Relaxed structures from a DFT study of O on N's site at the threading screw (c-type) dislocation in GaN (P63mc)

They can include metastable forms and reference structures, such as a clean host or a free molecule. Learned potentials proposed many of the starting structures, and made any amorphous part.

The defect in the dipole's cell (Ga336N335O, charge +1), relaxed in r2SCAN:
672
Lattice="17.5781 -19.2567 2.5678 20.6375 19.2567 -2.5087 0 0 10.3674" pbc="T T T"
N 15.378 13.304 -1.396
N 16.965 10.537 -1.34
N 23.312 10.564 -1.3
N 24.895 13.331 -1.294
N 20.138 10.554 -1.243
N 18.545 13.314 -1.196
N 21.721 13.325 -1.165
N 20.116 16.085 -0.96
N 23.293 16.094 -1
Ga 13.749 8.699 -0.918
Ga 26.507 8.75 -0.871
Ga 15.345 11.453 -0.803
Ga 15.34 5.95 -0.657
Ga 24.9 5.999 -0.65
Ga 16.938 8.704 -0.683
Ga 23.32 8.734 -0.657
Ga 24.921 11.484 -0.729
Ga 20.129 8.72 -0.593
Ga 18.534 11.461 -0.621
Ga 21.728 11.473 -0.597
Ga 16.934 14.208 -0.583
Ga 18.533 5.965 -0.503
Ga 21.72 5.983 -0.498
Ga 20.127 14.213 -0.468
Ga 23.321 14.224 -0.515
N 4.254 3.241 -0.262
Ga 16.945 3.213 -0.322
Ga 20.126 3.226 -0.265
Ga 23.286 3.246 -0.318
Ga 18.519 16.955 -0.258
Ga 21.707 16.965 -0.238
N 32.784 3.203 -0.058
Ga 12.197 0.46 0.018
Ga 15.381 0.465 -0.007
Ga 18.559 0.468 0.011
Ga 21.724 0.479 0.03
Ga 24.858 0.503 0.024
N 7.499 3.23 0.051
N 9.265 0.386 0.23
Ga 2.64 2.288 0.217
Ga 5.833 2.286 0.343
Ga 34.463 2.257 0.347
Ga 23.373 -2.271 0.397
N 28.248 -3.164 0.498
Ga 13.824 -2.285 0.48
N 9.055 5.951 0.497
N 31.214 5.958 0.488
Ga 26.551 -2.252 0.639
Ga 31.225 2.26 0.602
N 10.621 8.706 0.694
N 29.655 8.729 0.747
Ga 24.976 -5.023 0.791
N 8.948 -3.148 0.772
N 10.741 3.214 0.804
N 29.522 3.237 0.803
Ga 32.87 5.02 0.829
N 7.431 -5.927 0.918
Ga 12.244 -5.024 0.906
Ga 10.634 -2.244 0.934
Ga 9.053 2.384 0.867
Ga 7.397 5.032 0.866
N 12.222 5.945 0.97
N 28.057 5.978 0.97
N 13.792 8.699 1.038
Ga 10.653 -7.769 1.142
Ga 26.568 -7.784 1.082
N 31.372 -3.161 1.143
Ga 8.987 7.779 1.146
N 26.48 8.737 1.083
Ga 28.15 -5.003 1.193
N 15.39 11.442 1.15
N 24.897 11.498 1.226
N 5.815 -3.165 1.309
N 15.37 5.921 1.3
N 24.896 5.959 1.303
N 16.962 8.688 1.271
N 23.31 8.723 1.297
N 18.552 11.464 1.332
Ga 29.739 -7.791 1.445
Ga 9.065 -4.984 1.361
N 13.798 3.137 1.438
N 26.464 3.178 1.388
Ga 10.583 5.023 1.387
Ga 29.71 5.076 1.402
N 20.135 8.707 1.36
N 21.724 11.481 1.356
N 16.978 14.222 1.371
N 23.309 14.253 1.44
Ga 7.479 -7.767 1.502
N 34.518 -3.169 1.504
Ga 29.727 -2.212 1.543
N 18.548 5.934 1.452
N 21.724 5.95 1.456
Ga 12.163 7.786 1.535
N 20.139 14.236 1.485
N 16.967 3.166 1.635
N 23.316 3.186 1.638
Ga 28.108 7.826 1.573
Ga 13.756 10.535 1.645
Ga 31.326 -5.037 1.68
N 7.164 -0.374 1.655
N 20.144 3.18 1.69
Ga 26.52 10.576 1.724
N 18.552 16.991 1.695
N 21.717 17.001 1.716
Ga 5.877 -5.029 1.782
N 1.026 -0.41 1.837
N 4.167 -0.391 1.795
N 32.869 -0.375 1.831
N 28.234 0.365 1.756
Ga 15.344 7.782 1.839
Ga 15.37 13.254 1.835
Ga 7.399 -2.253 1.883
N 36.069 -0.411 1.897
N 15.411 0.393 1.949
Ga 28.075 2.288 1.927
Ga 13.749 5.026 1.868
Ga 26.512 5.066 1.857
Ga 24.922 7.819 1.866
Ga 16.949 10.526 1.89
Ga 23.331 10.564 1.931
Ga 24.929 13.322 1.935
N 12.249 0.288 1.973
N 18.584 0.417 1.967
N 21.768 0.426 1.987
N 24.968 0.417 1.986
Ga 18.54 7.792 2
Ga 21.731 7.808 2.01
Ga 20.138 10.548 1.988
Ga 18.545 13.284 2.034
Ga 32.903 -2.297 2.128
N 29.541 -0.275 2.055
Ga 12.228 2.217 2.052
Ga 16.944 5.041 2.101
Ga 23.324 5.064 2.106
Ga 21.735 13.303 2.064
N 18.615 -16.023 2.233
Ga 4.252 -2.279 2.179
N 2.626 2.351 2.173
Ga 20.136 5.052 2.173
Ga 23.326 16.058 2.228
N 15.398 -16.03 2.278
N 17.015 -2.339 2.279
N 20.206 -2.328 2.268
Ga 8.806 0.342 2.302
Ga 15.375 2.286 2.319
Ga 24.908 2.314 2.321
N 34.458 2.345 2.298
N 5.81 2.379 2.292
Ga 20.134 16.04 2.267
N 13.836 -2.364 2.431
N 23.409 -2.323 2.356
Ga 18.553 2.299 2.405
Ga 21.733 2.308 2.414
N 17.002 -13.291 2.486
N 20.215 -13.284 2.498
N 18.612 -5.074 2.485
N 21.811 -5.064 2.538
N 13.783 -13.299 2.633
N 18.609 -10.551 2.597
N 17.01 -7.817 2.625
N 20.213 -7.808 2.614
N 15.418 -5.084 2.582
N 26.641 -2.342 2.615
Ga 2.607 0.462 2.575
Ga 5.721 0.474 2.575
Ga 31.371 0.545 2.649
Ga 37.663 0.452 2.645
N 31.256 2.422 2.607
N 23.429 -13.288 2.683
N 15.401 -10.559 2.674
N 21.818 -10.546 2.678
N 25.01 -5.051 2.747
Ga 17 -0.456 2.703
Ga 20.173 -0.448 2.712
Ga 23.357 -0.437 2.75
Ga 34.489 0.443 2.651
Ga 17.023 -16.976 2.78
N 13.811 -7.821 2.791
N 23.415 -7.801 2.755
Ga 13.843 -0.462 2.752
Ga 26.557 -0.439 2.785
N 8.967 2.267 2.822
N 7.426 5.06 2.819
N 32.851 5.089 2.782
N 12.197 -10.544 2.907
N 25.019 -10.549 2.913
N 12.232 -5.094 2.858
N 10.68 -2.425 2.894
Ga 18.612 -14.221 3.044
N 26.604 -7.796 3.038
Ga 18.612 -3.205 2.98
Ga 21.797 -3.194 3.023
Ga 4.21 3.213 2.964
Ga 15.422 -14.229 3.104
Ga 21.798 -14.22 3.136
N 10.61 -7.775 3.099
Ga 15.442 -3.213 3.066
Ga 10.717 -0.537 3.103
N 9.034 7.768 3.104
Ga 17.019 -11.473 3.226
Ga 20.205 -11.466 3.231
Ga 17.026 -5.965 3.201
Ga 20.207 -5.955 3.182
N 28.202 -5.058 3.152
Ga 24.993 -3.174 3.203
Ga 32.907 3.207 3.169
Ga 15.431 -8.723 3.336
Ga 18.615 -8.715 3.251
Ga 21.798 -8.709 3.32
Ga 23.389 -5.946 3.315
N 9.012 -4.994 3.321
Ga 7.382 3.18 3.264
N 10.629 4.971 3.349
N 29.636 5.05 3.339
Ga 13.83 -11.473 3.378
Ga 23.387 -11.468 3.396
N 29.786 -7.797 3.402
Ga 13.854 -5.977 3.38
Ga 12.302 -3.242 3.361
Ga 24.976 -8.712 3.537
N 7.434 -7.756 3.459
N 29.927 -2.476 3.486
N 12.205 7.753 3.493
N 28.067 7.802 3.526
Ga 12.241 -8.705 3.568
Ga 26.557 -5.953 3.611
N 31.415 -5.085 3.629
N 13.791 10.53 3.601
Ga 10.654 -11.461 3.688
Ga 10.657 -5.933 3.725
N 5.846 -4.981 3.74
Ga 28.191 -3.237 3.723
Ga 8.982 5.926 3.722
Ga 31.31 5.956 3.719
N 26.487 10.567 3.679
N 7.432 -2.173 3.841
N 13.796 4.985 3.825
N 26.464 5.049 3.808
N 15.376 7.764 3.795
N 24.895 7.805 3.819
N 16.966 10.535 3.844
N 15.38 13.301 3.788
Ga 9.066 -8.689 3.907
Ga 28.15 -8.714 3.869
N 27.966 2.274 3.863
Ga 29.624 3.233 3.929
Ga 10.573 8.699 3.921
N 20.139 10.551 3.941
N 23.313 10.563 3.884
N 24.896 13.329 3.89
Ga 29.749 -5.971 4.034
Ga 9.082 -3.165 3.976
N 12.243 2.174 3.997
Ga 10.567 3.137 3.997
N 18.552 7.78 3.953
N 21.724 7.795 3.963
Ga 29.707 8.726 3.976
N 18.549 13.31 3.988
N 21.723 13.323 4.018
Ga 7.48 -5.927 4.146
N 32.992 -2.276 4.077
N 4.258 -2.233 4.135
Ga 29.728 -0.694 4.114
N 16.966 5.011 4.055
N 20.138 5.027 4.126
N 23.305 5.041 4.058
Ga 12.154 5.931 4.197
Ga 28.099 5.99 4.2
N 20.122 16.081 4.223
N 23.296 16.092 4.184
N 15.382 2.245 4.273
N 24.873 2.288 4.27
Ga 13.749 8.698 4.266
Ga 26.515 8.738 4.311
Ga 31.393 -3.309 4.391
N 18.556 2.264 4.358
N 21.724 2.276 4.366
Ga 15.345 11.451 4.381
Ga 5.899 -3.175 4.534
N 2.652 0.502 4.528
N 5.854 0.536 4.507
Ga 15.341 5.949 4.527
Ga 24.913 5.994 4.532
Ga 16.938 8.703 4.501
Ga 23.323 8.732 4.527
Ga 24.923 11.481 4.455
N 31.345 0.394 4.608
N 34.511 0.48 4.605
N 37.684 0.491 4.599
Ga 26.492 3.265 4.613
Ga 20.131 8.718 4.591
Ga 18.535 11.457 4.563
Ga 21.729 11.471 4.587
Ga 16.938 14.2 4.603
N 17.015 -16.918 4.735
Ga 34.533 -3.24 4.728
N 13.777 -0.511 4.707
N 16.977 -0.493 4.657
N 20.158 -0.483 4.666
N 23.315 -0.477 4.702
N 26.408 -0.474 4.741
Ga 13.741 3.199 4.66
Ga 18.536 5.964 4.681
Ga 21.725 5.981 4.686
Ga 20.129 14.21 4.716
Ga 23.322 14.223 4.669
N 18.6 -3.229 4.935
Ga 7.511 -0.403 4.894
N 4.258 3.242 4.921
Ga 16.948 3.212 4.862
Ga 20.135 3.226 4.918
Ga 23.312 3.247 4.864
Ga 18.526 16.95 4.926
Ga 21.71 16.963 4.947
N 18.609 -14.174 4.998
N 15.393 -3.235 5.022
N 21.806 -3.223 4.979
Ga 32.932 -0.537 5.041
Ga 4.265 -0.449 5.029
Ga 28.015 0.509 4.955
N 15.408 -14.179 5.058
N 21.806 -14.166 5.089
N 20.214 -5.965 5.137
Ga 1.068 -0.463 5.066
Ga 36.104 -0.48 5.121
N 10.467 -0.408 5.083
N 32.863 3.217 5.118
N 17.008 -11.443 5.179
N 20.212 -11.437 5.184
N 18.612 -8.704 5.204
N 17.006 -5.97 5.155
N 25.018 -3.215 5.163
Ga 12.198 0.46 5.202
Ga 15.382 0.465 5.177
Ga 18.563 0.469 5.195
Ga 21.732 0.481 5.213
Ga 24.876 0.512 5.201
N 7.501 3.231 5.235
N 13.806 -11.443 5.333
N 15.406 -8.707 5.29
N 21.818 -8.703 5.274
N 13.797 -5.966 5.337
N 23.422 -5.962 5.271
N 12.168 -3.209 5.325
N 23.415 -11.447 5.35
N 9.267 0.387 5.414
Ga 2.646 2.288 5.401
Ga 15.435 -16.058 5.501
Ga 18.613 -16.049 5.46
N 12.2 -8.705 5.525
N 25.019 -8.715 5.494
Ga 17.006 -2.286 5.508
Ga 20.192 -2.281 5.496
Ga 5.835 2.287 5.527
Ga 34.499 2.256 5.525
N 10.609 -11.465 5.645
N 26.623 -5.953 5.57
Ga 23.378 -2.267 5.581
Ga 31.353 2.152 5.641
Ga 17.02 -13.302 5.715
Ga 20.201 -13.295 5.727
N 10.592 -5.937 5.684
Ga 18.61 -5.037 5.715
N 28.252 -3.165 5.683
Ga 13.825 -2.285 5.663
N 9.056 5.952 5.681
N 31.24 5.955 5.676
Ga 18.612 -10.545 5.827
N 28.199 -8.725 5.826
Ga 20.206 -7.789 5.844
Ga 15.426 -5.04 5.812
Ga 21.797 -5.031 5.767
Ga 26.559 -2.244 5.82
Ga 13.843 -13.3 5.862
Ga 23.382 -13.301 5.909
Ga 15.429 -10.547 5.904
Ga 21.797 -10.543 5.907
N 9.021 -8.701 5.863
Ga 17.021 -7.793 5.856
N 29.683 3.151 5.898
N 10.621 8.707 5.877
N 29.663 8.724 5.932
Ga 13.836 -7.792 6.022
Ga 23.392 -7.787 5.984
N 29.791 -5.952 5.991
Ga 24.978 -5.02 5.975
N 8.949 -3.148 5.955
N 10.742 3.214 5.988
Ga 7.398 5.032 6.05
Ga 32.887 5.006 6.005
Ga 24.981 -10.553 6.141
Ga 12.245 -10.543 6.135
N 7.431 -5.927 6.102
Ga 12.245 -5.023 6.089
Ga 10.635 -2.244 6.118
Ga 9.054 2.385 6.051
N 12.223 5.946 6.154
N 28.088 5.946 6.153
N 13.793 8.7 6.222
Ga 10.653 -7.768 6.326
Ga 26.569 -7.784 6.265
N 31.379 -3.165 6.326
Ga 8.988 7.779 6.33
N 26.491 8.725 6.266
N 15.39 11.445 6.334
Ga 28.151 -5.003 6.378
N 24.901 11.494 6.41
Ga 9.065 -4.984 6.545
N 5.816 -3.165 6.493
Ga 29.739 4.988 6.509
N 15.371 5.921 6.484
N 24.909 5.952 6.488
N 16.963 8.689 6.455
N 20.137 8.708 6.544
N 23.315 8.72 6.481
N 18.552 11.467 6.516
N 21.725 11.48 6.54
Ga 29.739 -7.792 6.629
N 13.8 3.137 6.622
N 26.525 3.172 6.568
Ga 10.584 5.024 6.571
N 18.55 5.934 6.636
N 21.73 5.948 6.64
N 16.973 14.231 6.557
N 23.309 14.252 6.624
Ga 7.479 -7.767 6.686
N 34.529 -3.182 6.686
Ga 29.733 -2.218 6.725
Ga 12.163 7.787 6.719
Ga 28.122 7.804 6.739
N 20.137 14.238 6.669
N 7.165 -0.373 6.839
N 16.97 3.166 6.818
N 23.334 3.184 6.819
Ga 13.756 10.536 6.829
Ga 31.327 -5.041 6.864
N 28.261 0.381 6.928
N 20.151 3.18 6.874
Ga 26.524 10.569 6.904
N 18.545 16.995 6.879
N 21.714 17.002 6.901
Ga 5.877 -5.03 6.966
N 1.032 -0.412 7.021
N 4.17 -0.392 6.979
N 32.916 -0.416 7.007
Ga 26.532 5.057 7.031
Ga 15.345 7.782 7.023
Ga 24.929 7.814 7.046
Ga 15.368 13.259 7.019
Ga 7.399 -2.253 7.066
N 36.083 -0.419 7.079
N 15.412 0.393 7.133
Ga 28.172 2.302 7.063
Ga 13.75 5.027 7.051
Ga 16.949 10.528 7.074
Ga 23.332 10.562 7.114
Ga 24.93 13.32 7.118
N 29.558 -0.27 7.237
N 12.25 0.288 7.157
N 18.587 0.418 7.151
N 21.773 0.426 7.17
N 24.979 0.415 7.164
Ga 12.229 2.218 7.236
Ga 18.541 7.792 7.184
Ga 21.734 7.807 7.193
Ga 20.138 10.549 7.172
Ga 18.541 13.29 7.218
Ga 21.733 13.304 7.248
Ga 32.917 -2.322 7.321
Ga 16.945 5.041 7.285
Ga 23.332 5.062 7.287
N 18.625 -16.021 7.415
Ga 4.253 -2.28 7.363
N 2.632 2.35 7.356
Ga 20.139 5.052 7.356
Ga 23.324 16.058 7.411
N 15.423 -16.029 7.457
N 17.015 -2.339 7.463
N 20.208 -2.327 7.452
N 23.412 -2.321 7.539
Ga 8.808 0.342 7.486
Ga 15.377 2.286 7.503
Ga 24.936 2.311 7.486
O 31.563 2.262 7.541
N 34.503 2.331 7.487
N 5.812 2.379 7.476
Ga 20.129 16.042 7.452
N 13.836 -2.364 7.615
Ga 18.557 2.299 7.587
Ga 21.743 2.308 7.594
N 17.008 -13.29 7.67
N 20.218 -13.283 7.682
N 18.613 -5.073 7.668
N 21.813 -5.063 7.721
N 13.796 -13.296 7.821
N 18.611 -10.549 7.781
N 17.011 -7.816 7.809
N 20.214 -7.808 7.797
N 15.418 -5.084 7.765
N 26.646 -2.334 7.796
Ga 34.508 0.429 7.839
Ga 37.67 0.449 7.83
Ga 2.61 0.461 7.759
Ga 5.722 0.474 7.759
Ga 31.398 0.452 7.794
N 23.43 -13.287 7.867
N 15.404 -10.556 7.859
N 21.819 -10.545 7.861
N 23.416 -7.799 7.939
N 25.011 -5.048 7.93
Ga 13.844 -0.461 7.935
Ga 17.001 -0.456 7.886
Ga 20.176 -0.447 7.895
Ga 23.363 -0.434 7.932
Ga 17.038 -16.976 7.961
N 13.812 -7.821 7.975
N 12.232 -5.094 8.041
Ga 26.568 -0.429 7.964
N 8.968 2.268 8.007
N 7.426 5.061 8.003
N 32.839 5.05 7.968
N 12.2 -10.545 8.092
N 25.02 -10.548 8.096
N 10.68 -2.425 8.078
Ga 4.213 3.214 8.148
Ga 18.617 -14.221 8.227
N 26.605 -7.794 8.221
Ga 15.442 -3.213 8.249
Ga 18.613 -3.204 8.164
Ga 21.799 -3.192 8.206
Ga 15.43 -14.23 8.286
Ga 21.8 -14.219 8.32
N 10.611 -7.775 8.283
N 28.203 -5.054 8.336
Ga 10.717 -0.537 8.287
N 9.034 7.769 8.288
Ga 17.021 -11.472 8.409
Ga 20.206 -11.465 8.414
Ga 18.616 -8.714 8.435
Ga 17.027 -5.964 8.385
Ga 20.208 -5.954 8.366
Ga 24.997 -3.169 8.385
Ga 7.383 3.18 8.447
Ga 32.976 3.188 8.364
Ga 15.432 -8.723 8.52
Ga 21.799 -8.708 8.503
Ga 23.39 -5.944 8.498
N 9.012 -4.994 8.505
Ga 12.303 -3.242 8.545
N 10.629 4.971 8.533
N 29.616 5.03 8.488
Ga 13.833 -11.473 8.56
Ga 23.388 -11.467 8.58
N 7.436 -7.758 8.643
N 29.786 -7.795 8.586
Ga 13.854 -5.977 8.564
Ga 24.977 -8.711 8.721
N 29.924 -2.461 8.671
N 12.205 7.754 8.677
N 28.062 7.819 8.698
Ga 12.242 -8.707 8.752
Ga 26.558 -5.951 8.795
N 31.413 -5.079 8.813
N 13.791 10.531 8.785
Ga 10.658 -11.471 8.873
Ga 10.657 -5.934 8.908
N 5.846 -4.982 8.923
Ga 28.19 -3.23 8.905
Ga 8.982 5.926 8.906
Ga 31.295 5.931 8.9
N 26.486 10.572 8.86
N 7.431 -2.173 9.025
N 27.878 2.232 9.034
N 13.796 4.985 9.009
N 26.456 5.043 8.995
N 15.376 7.765 8.979
N 24.894 7.806 9.002
Ga 9.067 -8.693 9.089
Ga 28.151 -8.713 9.053
N 18.551 7.781 9.137
N 21.723 7.796 9.146
Ga 10.573 8.699 9.105
Ga 29.749 -5.969 9.218
Ga 9.081 -3.166 9.16
N 12.242 2.174 9.18
Ga 10.567 3.137 9.18
N 16.964 5.012 9.239
N 23.298 5.04 9.241
Ga 29.709 8.726 9.159
Ga 7.48 -5.929 9.329
N 32.975 -2.254 9.273
N 4.256 -2.233 9.319
Ga 29.719 -0.667 9.294
N 20.135 5.028 9.309
N 24.826 2.269 9.44
Ga 29.224 3.445 9.367
Ga 12.153 5.932 9.381
Ga 28.058 6.043 9.389
N 15.38 2.245 9.456
N 18.55 2.263 9.541
N 21.709 2.272 9.547
Ga 31.385 -3.301 9.577
Ga 5.898 -3.175 9.718
N 2.647 0.502 9.712
N 5.851 0.535 9.691
N 31.307 0.486 9.746
N 16.974 -0.494 9.841
N 20.152 -0.486 9.849
N 34.492 0.484 9.793
N 37.673 0.491 9.784
Ga 13.74 3.199 9.844
Ga 26.4 3.255 9.81
N 17.031 -16.921 9.918
Ga 34.52 -3.224 9.916
N 13.776 -0.512 9.891
N 23.304 -0.483 9.885
N 26.386 -0.485 9.923
N 18.598 -3.23 10.119
Ga 7.509 -0.403 10.078
N 15.41 -14.184 10.243
N 18.61 -14.175 10.182
N 15.392 -3.237 10.206
N 21.802 -3.225 10.162
Ga 1.061 -0.461 10.25
Ga 32.881 -0.481 10.231
Ga 4.262 -0.449 10.213
Ga 27.988 0.482 10.166
N 21.807 -14.165 10.273
N 17.005 -5.972 10.339
N 20.212 -5.966 10.32
N 25.013 -3.219 10.345
Ga 36.089 -0.476 10.307
N 10.466 -0.408 10.267
N 17.007 -11.444 10.363
N 20.211 -11.437 10.367
N 18.611 -8.705 10.388
N 13.801 -11.454 10.516
N 23.414 -11.447 10.534
N 15.403 -8.712 10.474
N 21.817 -8.704 10.457
N 13.795 -5.969 10.521
N 23.42 -5.964 10.454
N 12.167 -3.21 10.508
Ga 18.621 -16.05 10.645
Ga 15.46 -16.062 10.689
N 12.197 -8.712 10.709
N 25.019 -8.715 10.677
Ga 17.004 -2.287 10.692
Ga 20.189 -2.283 10.679
N 10.604 -11.484 10.832
N 26.622 -5.953 10.754
Ga 17.02 -13.302 10.899
Ga 20.201 -13.295 10.911
N 10.592 -5.939 10.868
Ga 18.609 -5.039 10.898
Ga 13.838 -13.31 11.043
Ga 18.611 -10.545 11.011
N 9.022 -8.703 11.046
N 28.199 -8.725 11.01
Ga 17.019 -7.795 11.039
Ga 20.205 -7.79 11.027
Ga 15.425 -5.042 10.996
Ga 21.795 -5.033 10.95
Ga 23.382 -13.301 11.093
Ga 15.426 -10.552 11.088
Ga 21.796 -10.543 11.091
Ga 13.833 -7.795 11.205
Ga 23.391 -7.788 11.168
N 29.791 -5.95 11.175
Ga 12.24 -10.551 11.319
Ga 24.981 -10.553 11.324
